Relaxed surfaces of AlMn4Fe3 (R-3m)

Miller indices refer to the conventional cell with roughly a = 8.3 Å, c = 5.1 Å. A slab's termination, or an adsorbate's site, needn't be the most stable one. Unless it was free, the lattice is the bulk crystal's, which may come from another functional.

A (10-11) slab (3 Al, 9 Fe and 12 Mn atoms, net moment 39.8 μB), relaxed in r2SCAN with the first 8 atoms held:
24
Lattice="5.0744 0 0 -1.6658 4.7932 0 0 0 24.7344" pbc="T T F"
Mn 0.038 0.054 11.322
Fe 2.576 0.054 11.322
Fe -0.794 2.451 11.322
Al 1.743 2.451 11.322
Fe 0.91 1.279 13.413
Mn 3.447 1.279 13.413
Mn 0.077 3.676 13.413
Mn 2.614 3.676 13.413
Al 0.087 0.122 6.913
Mn 1.661 2.336 6.991
Fe 4.18 2.52 7.357
Fe 1.008 4.775 7.357
Fe 2.605 3.663 9.054
Mn 0.86 1.209 9.21
Mn 3.382 1.267 9.346
Mn 0.086 3.611 9.346
Al 0.15 0.211 15.483
Mn 1.679 2.361 15.48
Fe 2.711 0.002 15.575
Fe -0.888 2.561 15.575
Fe 2.594 3.648 17.362
Mn 3.547 1.268 17.591
Mn 0.033 3.767 17.591
Mn 0.999 1.405 17.747

A (11-20) slab (3 Al, 9 Fe and 12 Mn atoms, net moment 41.3 μB), relaxed in r2SCAN with the first 8 atoms held:
24
Lattice="5.0744 0 0 1.7427 4.8469 0 0 0 24.6184" pbc="T T F"
Mn 0 0 11.275
Mn 2.537 0 11.275
Fe 0.871 2.423 11.275
Al 3.409 2.423 11.275
Mn 1.704 1.212 13.343
Fe 4.241 1.212 13.343
Fe 2.576 3.635 13.343
Mn 5.113 3.635 13.343
Mn 3.409 2.423 7.047
Al 0 0 7.075
Mn 0.871 2.423 7.123
Fe 2.537 0 7.366
Fe 4.144 1.168 9.132
Fe 2.673 3.679 9.132
Mn 1.651 1.28 9.246
Mn 5.166 3.566 9.246
Mn 3.409 2.423 15.275
Al 0 0 15.403
Mn 0.871 2.423 15.451
Fe 2.537 0 15.596
Fe 4.023 1.319 17.361
Fe 2.794 3.528 17.361
Mn 1.512 1.207 17.672
Mn 5.305 3.64 17.672

A (02-21) slab (4 Al, 12 Fe and 16 Mn atoms, net moment 54.7 μB), relaxed in r2SCAN with the first 16 atoms held:
32
Lattice="5.8815 0 0 -0.0663 5.8812 0 0 0 24.5714" pbc="T T F"
Fe 1.47 1.454 10.08
Fe 4.411 1.454 10.08
Mn 1.437 4.394 10.08
Fe 4.378 4.394 10.08
Mn 0 2.908 11.551
Al 2.941 2.908 11.551
Mn -0.033 5.848 11.551
Mn 2.908 5.848 11.551
Fe 1.504 1.421 13.021
Mn 4.444 1.421 13.021
Fe 1.47 4.362 13.021
Fe 4.411 4.362 13.021
Mn 0.033 2.875 14.491
Mn 2.974 2.875 14.491
Al 0 5.816 14.491
Mn 2.941 5.816 14.491
Mn 4.318 1.546 6.944
Fe 1.511 1.618 7.161
Fe 1.542 4.291 7.159
Fe 4.215 4.352 7.161
Mn 2.967 0.037 8.604
Al 5.873 0.008 8.556
Mn 5.811 2.914 8.604
Mn 2.948 2.901 8.7
Fe 4.516 1.35 15.991
Fe 1.516 1.401 15.988
Mn 1.517 4.316 15.987
Fe 4.431 4.35 15.988
Al 3.071 2.779 17.415
Mn 0.017 2.84 17.492
Mn 0.015 5.801 17.508
Mn 2.975 5.832 17.492

A (01-12) slab (5 Al, 15 Fe and 20 Mn atoms, net moment 68.6 μB), relaxed in r2SCAN with the first 16 atoms held:
40
Lattice="5.0744 0 0 0 8.2707 0 0 0 25.1856" pbc="T T F"
Mn 0.871 0 10.775
Mn 3.409 0 10.775
Fe 0.871 4.135 10.775
Al 3.409 4.135 10.775
Mn 0.038 2.068 11.987
Fe 2.576 2.068 11.987
Mn 0.038 6.203 11.987
Fe 2.576 6.203 11.987
Al 1.743 0 13.199
Fe 4.28 0 13.199
Mn 1.743 4.135 13.199
Mn 4.28 4.135 13.199
Fe 0.91 2.068 14.41
Mn 3.447 2.068 14.41
Fe 0.91 6.203 14.41
Mn 3.447 6.203 14.41
Mn 3.643 1.935 7.149
Mn 3.643 6.336 7.149
Fe 1.155 1.864 7.196
Fe 1.155 6.406 7.196
Mn 2.598 4.135 8.141
Fe 2.412 0 8.282
Mn 0.075 4.135 8.339
Al 4.95 0 8.361
Mn 1.796 2.125 9.6
Fe 4.345 2.105 9.594
Mn 1.796 6.146 9.6
Fe 4.345 6.166 9.594
Mn 0.119 0 15.537
Mn 2.644 0 15.604
Fe 2.529 4.135 15.603
Al 5.066 4.135 15.66
Fe 4.317 1.905 16.902
Mn 1.733 2.08 16.872
Mn 1.733 6.19 16.872
Fe 4.317 6.366 16.902
Mn 3.38 4.135 17.934
Fe 0.47 0 18.027
Al 3.047 0 18.156
Mn 0.789 4.135 18.166

A (12-32) slab (6 Al, 18 Fe and 24 Mn atoms, net moment 83.5 μB), relaxed in r2SCAN with the first 16 atoms held:
48
Lattice="5.8815 0 0 -2.8744 9.2678 0 0 0 24.5426" pbc="T T F"
Fe 1.537 0.042 10.872
Fe 4.478 0.042 10.872
Mn 0.1 4.676 10.872
Mn 3.04 4.676 10.872
Fe 1.57 2.83 11.805
Mn 4.511 2.83 11.805
Mn 0.133 7.464 11.805
Al 3.073 7.464 11.805
Mn 0.1 0.985 12.738
Mn 3.04 0.985 12.738
Fe -1.338 5.619 12.738
Fe 1.603 5.619 12.738
Al 0.133 3.774 13.671
Mn 3.073 3.774 13.671
Mn -1.305 8.408 13.671
Fe 1.636 8.408 13.671
Mn 0.074 2.943 7.08
Mn 2.978 2.851 7.133
Fe 1.61 7.692 7.292
Fe -1.356 7.586 7.42
Mn 1.455 0.873 7.92
Mn 3.022 5.55 7.927
Al 0.106 5.558 7.867
Fe 4.516 0.881 8.014
Fe 4.501 3.728 8.957
Fe 1.514 3.762 8.986
Mn 0.148 8.494 9.118
Mn 3.038 8.397 9.162
Fe -1.337 6.53 9.822
Mn 0.114 1.875 9.93
Al 2.986 1.878 9.903
Mn 1.558 6.518 9.89
Mn 3.104 6.539 14.616
Fe 1.619 1.917 14.692
Fe 4.542 2.005 14.669
Mn 0.168 6.505 14.67
Mn 0.069 0.068 15.504
Al 3.141 0.056 15.54
Fe -1.317 4.482 15.569
Mn 1.665 4.631 15.611
Fe 1.728 7.49 16.588
Fe -1.343 7.592 16.57
Mn 0.186 2.745 16.682
Mn 3.168 2.689 16.736
Fe 1.581 0.645 17.404
Mn 0.136 5.606 17.445
Al 3.259 5.597 17.376
Mn 4.696 0.588 17.708
